Relaxed structures: HfMg on amorphous SiO2

The learned potential PET-MAD made the oxide and the electrode by melting and quenching. DFT then relaxed the atoms toward forces of 0.1 eV/Å.

A periodic stack of oxide and electrode (Hf27Mg26O68Si34), relaxed in r2SCAN:
155
Lattice="10.5 0 0 0 10.5 0 0 0 27.0477" pbc="T T T"
O 7.046 7.293 0.226
O 2.227 7.018 0.375
O 5.826 4.885 0.457
Si 3.531 7.938 0.651
Si 5.521 3.371 0.95
O 6.953 2.661 1.204
O 9.595 3.379 1.172
Si 6.138 6.321 1.155
O 7.665 9.693 1.168
Si 0.447 4.271 1.262
O 4.712 7.068 1.341
O 1.795 3.445 1.6
O 3.225 9.17 1.634
Si 8.358 2.749 2.011
O 2.903 1.207 2.226
O 4.467 3.384 2.194
O 8.816 1.252 2.399
O 0.196 5.388 2.404
Si 2.969 2.795 2.492
O 6.951 5.997 2.532
Si 8.261 10.242 2.541
Si 2.877 10.202 2.807
O 9.454 9.227 2.903
O 8.028 3.649 3.316
O 1.436 9.822 3.399
O 7.148 10.277 3.718
Si 7.575 5.138 3.775
Si 0.034 5.896 3.926
Si 0.179 8.978 3.912
O 2.695 3.136 4.046
O 0.524 7.424 4.008
O 3.946 10.146 4.011
O 8.952 5.816 4.338
O 5.025 7.243 4.628
O 6.394 4.979 4.894
O 1.065 5.074 4.87
O 0.368 1.558 5.005
Si 2.356 4.177 5.239
Si 6.98 10.43 5.321
O 10.222 9.502 5.381
O 3.723 5.001 5.541
Si 5.119 5.813 5.458
Si 4.121 0.014 5.573
O 5.598 0.737 5.676
Si 9.913 0.51 5.855
O 8.31 0.698 5.908
O 6.797 8.92 5.926
Si 5.41 8.068 6.02
O 2.847 0.84 6.11
Si 1.48 1.686 6.245
O 4.238 9.12 6.405
O 1.898 3.223 6.491
O 5.451 6.652 6.871
O 0.342 0.866 7.223
Mg 9.263 6.259 8.975
Mg 10.354 10.407 9.063
Mg 8.96 3.16 9.379
Mg 6.323 1.274 9.46
Mg 1.58 7.66 9.558
Mg 3.046 10.255 10.104
Hf 4.813 7.682 10.191
Hf 7.722 8.805 10.321
Mg 3.746 2.891 10.367
Mg 1.238 4.989 10.739
Hf 6.769 4.975 10.703
Mg 0.965 1.959 10.963
Hf 8.628 0.962 11.5
Mg 0.475 9.322 11.792
Mg 9.225 6.683 11.914
Hf 5.66 10.114 11.948
Mg 4.064 5.304 12.083
Hf 6.033 2.582 12.193
Hf 9.274 3.709 12.355
Hf 6.306 7.312 12.52
Hf 3.229 0.882 12.977
Hf 3.435 8.363 12.981
Hf 8.299 9.347 13.34
Hf 1.968 3.44 13.504
Hf 1.142 6.121 13.677
Hf 6.981 4.865 13.779
Hf 0.082 1.31 13.862
Hf 7.774 1.839 14.48
Mg 0.77 9.006 14.623
Mg 4.743 2.799 14.923
Mg 3.922 5.708 14.945
Hf 9.068 6.893 15.019
Hf 5.334 10.316 15.119
Hf 9.842 4.073 15.238
Hf 6.306 7.437 15.615
Hf 2.425 0.81 15.94
Mg 3.264 8.347 16.133
Hf 8.197 9.638 16.238
Mg 2.269 3.804 16.615
Hf 10.033 1.502 16.733
Mg 6.466 4.402 16.839
Mg 1.059 6.383 16.77
Mg 0.417 9.13 17.38
Hf 7.325 1.436 17.621
Hf 4.531 1.702 17.696
Mg 8.253 6.963 17.981
Hf 5.78 9.397 18.029
Mg 4.237 6.521 18.156
Mg 9.253 3.932 18.321
Mg 1.548 2.019 18.84
Hf 2.895 9.758 18.97
O 8.992 5.658 19.289
Mg 8.989 10.226 19.303
Si 0.823 8.366 19.898
Mg 6.14 1.428 20.322
Si 9.801 5.795 20.656
O 0.368 6.982 20.704
O 0.202 4.425 20.816
O 2.991 0.001 20.85
O 1.272 2.037 20.935
O 10.088 9.374 20.904
Si 0.332 3.135 21.73
Si 2.12 0.87 21.818
O 9.386 2.499 21.939
O 8.778 5.846 21.918
O 6.822 2.072 22.248
Si 10.141 9.733 22.482
O 6.516 7.085 22.628
O 0.997 0.112 22.736
O 3.68 7.017 22.739
O 8.795 0.108 22.837
Si 8.365 1.633 22.798
O 3.063 1.804 22.757
Si 7.689 6.031 23.065
O 1.009 3.381 23.188
O 3.417 4.419 23.177
O 6.948 4.612 23.368
Si 5.14 7.413 23.407
O 10.057 8.516 23.537
Si 2.561 3.108 23.577
Si 6.699 3.061 23.64
Si 3.48 5.856 23.904
O 5.119 8.937 23.924
O 8.051 2.339 24.248
O 5.369 2.735 24.43
O 8.435 6.608 24.387
O 4.92 6.271 24.608
Si 9.459 7.785 24.852
O 2.287 5.918 24.973
O 2.85 2.759 25.133
O 4.191 0.491 25.289
Si 4.858 9.537 25.407
Si 4.294 2.081 25.451
O 0.192 7.221 25.704
O 8.689 8.792 25.864
O 6.271 9.649 26.148
O 3.913 8.541 26.246
Si 1.369 6.291 26.251
O 4.748 2.475 26.919
O 0.698 4.968 26.88
Si 7.438 8.824 26.885

A periodic stack of oxide and electrode (Hf27Mg26O68Si34), relaxed in r2SCAN:
155
Lattice="10.5 0 0 0 10.5 0 0 0 27.6349" pbc="T T T"
O 5.312 1.568 0.051
O 8.435 8.578 0.561
Si 9.848 7.787 0.759
Si 6.967 9.049 1.033
O 3.283 0.345 1.104
Si 5.92 1.458 1.544
O 0.232 8.848 1.549
O 10.032 6.397 1.624
O 6.768 0.079 1.654
O 6.538 2.897 2.088
O 6.633 7.895 2.087
O 1.121 0.575 2.276
O 2.134 6.212 2.318
O 4.288 4.527 2.412
Si 2.726 0.868 2.578
O 4.617 1.747 2.623
Si 0.174 9.897 2.746
Si 0.582 5.855 2.765
Si 5.184 3.302 2.98
O 0.524 4.246 2.984
Si 3.506 5.809 3.098
O 9.205 10.474 3.219
O 2.321 2.336 3.261
O 4.574 7.006 3.276
Si 6.089 7.514 3.523
O 3.248 10.258 3.67
Si 0.972 2.992 3.925
O 0.769 9.164 4.052
O 10.093 2.183 4.238
O 0.173 6.502 4.198
O 6.998 6.408 4.314
O 6.248 8.861 4.418
O 5.425 3.584 4.535
Si 9.128 0.91 4.572
O 3.026 5.456 4.583
O 7.576 1.3 4.968
Si 3.548 10.235 5.262
O 4.701 0.912 5.392
O 1.558 3.415 5.394
Si 0.652 9.557 5.612
O 9.876 0.073 5.775
Si 0.053 6.616 5.812
Si 6.238 1.136 5.949
Si 2.423 4.695 5.86
Si 7.351 6.285 5.912
O 4.277 8.936 5.969
Si 5.911 8.884 6.013
O 2.075 10.288 6
Si 5.398 3.872 6.146
O 8.969 6.215 6.166
O 0.331 8.136 6.336
O 6.503 5.017 6.469
O 1.251 5.688 6.481
O 3.847 4.242 6.621
O 6.651 7.588 6.664
O 6.526 10.218 6.715
O 6.028 2.509 6.804
Mg 2.385 2.136 9.274
Mg 10.406 4.748 9.359
Mg 6.13 8.3 9.462
Mg 2.996 4.962 9.71
Mg 3.441 9.783 9.706
Mg 8.917 7.281 9.988
Mg 1.391 7.54 10.134
Mg 5.35 1.933 10.234
Mg 0.585 0.08 10.524
Mg 6.552 5.003 10.805
Mg 8.583 2.691 11.142
Mg 8.073 10.273 11.072
Mg 4.223 7.066 11.322
Hf 0.94 3.303 11.65
Mg 5.23 9.838 11.971
Hf 2.899 1.267 12.289
Hf 7.143 7.527 12.327
Hf 3.897 4.09 12.399
Hf 9.28 5.576 12.646
Hf 9.972 8.387 12.555
Hf 1.638 6.106 12.832
Hf 2.407 9.115 12.932
Mg 6.26 2.139 13.011
Hf 10.438 0.797 13.296
Mg 6.524 5.073 13.905
Mg 7.526 10.023 13.981
Hf 9.02 3.173 14.198
Hf 4.777 7.641 14.302
Hf 1.76 3.172 14.365
Hf 4.588 0.33 14.809
Hf 0.899 7.936 15.008
Hf 8.332 7.176 15.282
Hf 4.666 3.306 15.371
Hf 1.779 0.409 15.623
Mg 2.939 5.672 15.62
Hf 0.06 5.159 15.842
Hf 6.989 1.633 16.137
Mg 9.388 9.932 16.286
Hf 6.281 9.097 16.593
Hf 10.149 2.331 16.688
Hf 7.879 4.478 16.74
Hf 5.647 6.207 16.741
Hf 3.33 8.405 16.834
Hf 2.368 3.065 17.326
Hf 0.352 7.541 17.705
Mg 4.307 0.768 17.814
Mg 5.352 3.599 18.36
Hf 1.125 0.132 18.485
Mg 7.976 0.76 18.824
Mg 7.803 6.897 18.79
Mg 0.024 4.61 18.864
Mg 2.874 5.858 18.877
Mg 2.729 2.726 20.088
Si 0.667 8.119 20.154
O 8.209 10.264 20.383
O 0.935 0.408 20.484
O 7.427 7.745 20.848
O 2.051 8.411 21.106
O 9.984 8.433 21.326
Si 8.485 9.056 21.321
O 5.801 5.65 21.545
O 3.245 6.114 21.45
O 4.806 8.137 21.558
Si 6.169 7.246 21.764
O 1.75 2.318 21.906
Si 3.241 7.72 21.871
Si 1.075 0.779 22.001
O 3.853 3.689 22.133
Si 4.388 5.23 22.219
O 8.074 9.365 22.882
O 10.282 0.7 23.033
Si 2.499 3.291 22.976
O 2.002 10.447 23.106
O 1.599 4.585 23.348
O 6.598 7.323 23.327
O 3.024 7.766 23.491
O 4.436 5.615 23.803
Si 7.39 8.526 24.064
Si 0.734 10.442 24.177
O 2.842 2.504 24.323
Si 3.637 6.784 24.625
O 0.014 6.204 24.723
O 0.341 8.979 24.726
Si 1.233 5.142 24.854
O 6.314 9.407 24.909
O 8.495 7.893 25.068
Si 10.071 7.665 25.326
O 0.942 1.008 25.402
O 2.483 5.994 25.448
Si 1.857 2.34 25.615
O 1.033 3.76 25.733
O 4.494 7.652 25.676
Si 5.194 9.07 26.034
O 4.083 10.256 26.216
O 2.837 2.075 26.858
O 10.392 7.543 26.902
Si 3.85 0.91 27.344
O 5.942 8.928 27.448
